Relaxed structures from a DFT study of Ga on Ge's site at the extrinsic stacking fault on (111) in Ge (Fd-3m)

They can include metastable forms, forms that only their symmetry keeps from distorting, and reference structures, such as a clean host or a free molecule. Many lattices were held, and may come from another functional. Learned potentials proposed many of the starting structures, and made any amorphous part.

A periodic cell with the fault and a point defect at one site (1 Ga and 167 Ge atoms, charge -1), relaxed in r2SCAN:
168
Lattice="12.0491 -6.9566 0 0 13.9131 0 0 0 22.9983" pbc="T T T"
Ge 6.026 -3.479 2.434
Ge 10.049 -3.485 2.429
Ge 0.001 0 2.408
Ge 4.007 -0.004 2.429
Ge 8.033 0 2.436
Ge 2 3.472 2.429
Ge 6.024 3.478 2.434
Ge 10.043 3.488 2.429
Ge 0 6.957 2.434
Ge 4.017 6.956 2.436
Ge 8.043 6.952 2.429
Ge 2.007 10.445 2.429
Ge 8.037 -4.64 3.248
Ge 6.02 -1.157 3.249
Ge 10.042 -1.166 3.249
Ge 4.014 2.317 3.248
Ge 8.038 2.323 3.249
Ge 2.008 5.792 3.249
Ge 6.031 5.8 3.249
Ge 0.001 9.28 3.248
Ge 4.013 9.279 3.249
Ge 1.992 -1.149 3.261
Ge 0.001 2.299 3.261
Ge 10.06 5.808 3.261
Ge 8.034 -4.639 5.708
Ge 2.015 -1.164 5.714
Ge 6.024 -1.161 5.709
Ge 10.041 -1.16 5.709
Ge 0 2.326 5.714
Ge 4.014 2.318 5.708
Ge 8.031 2.32 5.709
Ge 2.006 5.797 5.709
Ge 6.024 5.796 5.709
Ge 10.034 5.793 5.714
Ge -0.001 9.277 5.708
Ge 4.017 9.276 5.709
Ge 10.043 -5.798 6.535
Ge 4.02 -2.32 6.542
Ge 8.034 -2.319 6.533
Ge 2.007 1.159 6.535
Ge 6.024 1.159 6.532
Ge 10.041 1.16 6.532
Ge 0 4.641 6.542
Ge 4.016 4.638 6.532
Ge 8.031 4.637 6.542
Ge 2.008 8.117 6.532
Ge 6.026 8.116 6.533
Ge 0 11.596 6.535
Ge 10.04 -5.797 9.015
Ge 4.019 -2.32 9.02
Ge 8.033 -2.319 9.014
Ge 2.01 1.16 9.015
Ge 6.025 1.159 9.014
Ge 10.042 1.159 9.014
Ge 0 4.64 9.02
Ge 4.017 4.637 9.014
Ge 8.031 4.636 9.02
Ge 2.008 8.116 9.014
Ge 6.025 8.116 9.014
Ge 0 11.593 9.015
Ge 8.032 -4.638 9.841
Ge 2.008 -1.16 9.839
Ge 6.026 -1.159 9.84
Ge 10.039 -1.159 9.84
Ge 0 2.318 9.84
Ge 4.016 2.319 9.84
Ge 8.032 2.317 9.84
Ge 2.009 5.797 9.84
Ge 6.023 5.798 9.84
Ge 10.04 5.797 9.84
Ge -0.001 9.275 9.84
Ge 4.016 9.273 9.84
Ge 8.033 -4.637 12.295
Ge 2.009 -1.159 12.294
Ge 6.027 -1.158 12.294
Ge 10.041 -1.16 12.294
Ge 0.001 2.318 12.294
Ge 4.019 2.32 12.295
Ge 8.035 2.318 12.294
Ge 2.011 5.797 12.294
Ge 6.026 5.799 12.294
Ge 10.043 5.798 12.294
Ge 0.001 9.275 12.295
Ge 4.017 9.275 12.294
Ge 6.023 -3.477 13.116
Ge 10.042 -3.479 13.119
Ge 0.001 0 13.121
Ge 4.017 0 13.119
Ge 8.033 0 13.121
Ge 2.008 3.478 13.119
Ge 6.027 3.48 13.116
Ge 10.041 3.479 13.119
Ge 0 6.954 13.116
Ge 4.017 6.956 13.121
Ge 8.034 6.956 13.119
Ge 2.009 10.435 13.119
Ge 6.022 -3.476 15.596
Ge 10.042 -3.481 15.6
Ge 0.001 0 15.602
Ge 4.015 0 15.6
Ge 8.034 0 15.602
Ge 2.008 3.476 15.6
Ge 6.029 3.48 15.595
Ge 10.043 3.479 15.6
Ge 0.001 6.952 15.595
Ge 4.017 6.956 15.602
Ge 8.035 6.957 15.6
Ge 2.007 10.436 15.6
Ge 8.029 -4.635 16.419
Ge 2.009 -1.159 16.431
Ge 6.024 -1.158 16.425
Ge 10.042 -1.161 16.425
Ge 0.002 2.318 16.431
Ge 4.023 2.322 16.418
Ge 8.036 2.32 16.425
Ge 2.009 5.795 16.425
Ge 6.028 5.798 16.425
Ge 10.043 5.798 16.431
Ge 0.001 9.27 16.418
Ge 4.016 9.277 16.425
Ge 8.033 -4.638 18.874
Ge 2 -1.155 18.891
Ge 6.023 -1.159 18.884
Ge 10.042 -1.163 18.884
Ge 0.001 2.308 18.891
Ge 4.017 2.319 18.874
Ge 8.035 2.32 18.884
Ge 2.008 5.794 18.884
Ge 6.028 5.797 18.884
Ge 10.05 5.801 18.891
Ge 0 9.274 18.874
Ge 4.015 9.277 18.884
Ge 10.03 -5.79 19.716
Ge 4.012 -2.316 19.704
Ge 8.031 -2.32 19.7
Ge 2.022 1.166 19.716
Ge 6.026 1.162 19.7
Ge 10.044 1.157 19.7
Ge 0.001 4.631 19.704
Ge 4.02 4.637 19.7
Ge 8.039 4.641 19.704
Ge 2.007 8.114 19.7
Ge 6.025 8.119 19.7
Ge 0.001 11.579 19.716
Ge 10.067 -5.813 22.169
Ge 4.007 -2.313 22.166
Ge 8.031 -2.316 22.162
Ge 1.986 1.145 22.168
Ge 6.031 1.16 22.162
Ge 10.039 1.154 22.162
Ge 0 4.625 22.166
Ge 4.02 4.642 22.162
Ge 8.044 4.643 22.166
Ge 2.011 8.111 22.162
Ge 6.02 8.116 22.162
Ge 0.001 11.621 22.169
Ge 6.02 -3.475 22.971
Ge 10.029 -3.493 22.962
Ga 0.003 0 22.976
Ge 4.013 0.018 22.963
Ge 8.034 0 22.972
Ge 2.023 3.464 22.963
Ge 6.032 3.482 22.971
Ge 10.061 3.474 22.963
Ge 0.001 6.949 22.971
Ge 4.018 6.957 22.972
Ge 8.04 6.975 22.963
Ge 1.991 10.43 22.963
